Relaxed structures from a DFT study of gaseous Ru(CO)5; name: pentacarbonylruthenium

They can include metastable forms and fragments. An ion may have rearranged or come apart. Learned potentials proposed many of the starting structures.

The neutral form of Ru(CO)5 (5 C, 5 O and 1 Ru atoms, singlet), relaxed in ωB97X-D3(BJ):
11
pbc="F F F"
Ru -0.001 0 0
C 0.645 0.201 -1.826
O 1.022 0.318 -2.887
C -1.838 0.078 -0.64
O -2.913 0.122 -1.013
C -0.647 -0.199 1.824
O -1.025 -0.315 2.887
C 0.911 -1.715 0.135
O 1.444 -2.718 0.215
C 0.928 1.636 0.506
O 1.473 2.59 0.8

The cation of Ru(CO)5 (5 C, 5 O and 1 Ru atoms, charge +1, doublet), relaxed in ωB97X-D3(BJ):
11
pbc="F F F"
Ru -0.187 -0.212 -0.082
C 0.097 0.023 -2.042
O 0.266 0.166 -3.142
C -1.784 0.976 -0.187
O -2.677 1.654 -0.24
C -0.708 -0.716 1.776
O -0.993 -0.989 2.826
C 1.172 -1.673 -0.077
O 1.943 -2.487 -0.07
C 1.078 1.223 0.464
O 1.792 2.034 0.774

The anion of Ru(CO)5 (5 C, 5 O and 1 Ru atoms, charge -1, doublet), relaxed in ωB97X-D3(BJ):
11
pbc="F F F"
Ru -0.158 -0.01 -0.025
C 0.691 1.552 -0.733
O 1.198 2.506 -1.135
C -1.253 -1.152 -1.149
O -1.931 -1.811 -1.805
C -1.665 0.921 0.662
O -2.549 1.509 1.106
C 1.616 -1.065 -0.79
O 2.756 -0.924 -0.545
C 0.461 -0.598 1.687
O 0.835 -0.927 2.727
